Relaxed crystal structures

Hf2GeTe2 (R-3m), relaxed in r2SCAN+D4:
{"group": "R-3m", "cell": {"a": 3.884, "c": 29.824}, "sites": [["Ge", "3a", 0, 0, 0], ["Hf", "6c", 0, 0, 0.385], ["Te", "6c", 0, 0, 0.2217]]}

Hf2GeTe2 (P-3c1), relaxed in r2SCAN+D4:
{"group": "P-3c1", "cell": {"a": 10.258, "c": 20.731}, "sites": [["Ge", "2b", 0, 0, 0], ["Ge", "12g", 0.286, 0.8573, -0.0001], ["Hf", "4d", "1/3", "2/3", 0.0743], ["Hf", "12g", 0.1902, 0.2386, 0.0745], ["Hf", "12g", 0.4767, 0.0954, 0.0747], ["Te", "4d", "1/3", "2/3", 0.8382], ["Te", "12g", 0.8102, 0.7613, 0.1607], ["Te", "12g", 0.5236, 0.904, 0.1615]]}

Ti2GeTe2 (P-3c1), relaxed in r2SCAN+D4:
{"group": "P-3c1", "cell": {"a": 9.816, "c": 20.059}, "sites": [["Ge", "2b", 0, 0, 0], ["Ge", "12g", 0.286, 0.8575, -0.0001], ["Ti", "4d", "1/3", "2/3", 0.0728], ["Ti", "12g", 0.19, 0.2388, 0.0731], ["Ti", "12g", 0.4768, 0.0954, 0.0734], ["Te", "4d", "1/3", "2/3", 0.8398], ["Te", "12g", 0.8104, 0.7611, 0.1589], ["Te", "12g", 0.5234, 0.9036, 0.1598]]}

Zr2GeTe2 (P-3c1), relaxed in r2SCAN+D4:
{"group": "P-3c1", "cell": {"a": 10.319, "c": 20.791}, "sites": [["Ge", "2b", 0, 0, 0], ["Ge", "12g", 0.286, 0.8573, -0.0001], ["Zr", "4d", "1/3", "2/3", 0.0753], ["Zr", "12g", 0.1901, 0.2386, 0.0755], ["Zr", "12g", 0.4767, 0.0953, 0.0758], ["Te", "4d", "1/3", "2/3", 0.8363], ["Te", "12g", 0.8103, 0.7612, 0.1625], ["Te", "12g", 0.5236, 0.9039, 0.1634]]}

Hf2GeTe2 (P-3c1), relaxed in r2SCAN+rVV10:
{"group": "P-3c1", "cell": {"a": 10.231, "c": 20.54}, "sites": [["Ge", "2b", 0, 0, 0], ["Ge", "12g", 0.2861, 0.8574, -0.0001], ["Hf", "4d", "1/3", "2/3", 0.0748], ["Hf", "12g", 0.1901, 0.2388, 0.075], ["Hf", "12g", 0.4768, 0.0954, 0.0754], ["Te", "4d", "1/3", "2/3", 0.8365], ["Te", "12g", 0.8105, 0.7611, 0.1621], ["Te", "12g", 0.5235, 0.9037, 0.1631]]}

Hf2GeTe2 (P63/mmc), relaxed in r2SCAN+D4:
{"group": "P6_3/mmc", "cell": {"a": 3.906, "c": 20.056}, "sites": [["Ge", "2c", "1/3", "2/3", 0.25], ["Hf", "4e", 0, 0, 0.1686], ["Te", "4f", "1/3", "2/3", 0.5814]]}

Hf2GeTe2 (Pnma), relaxed in r2SCAN+D4:
{"group": "Pbnm", "cell": {"a": 11.346, "b": 10.984, "c": 3.811}, "sites": [["Hf", "4c", 0.3045, 0.9645, 0.25], ["Hf", "4c", 1.0144, 0.8302, 0.25], ["Ge", "4c", 0.8662, 0.0434, 0.25], ["Te", "4c", 0.5538, 0.8789, 0.25], ["Te", "4c", 0.1828, 0.1986, 0.25]]}
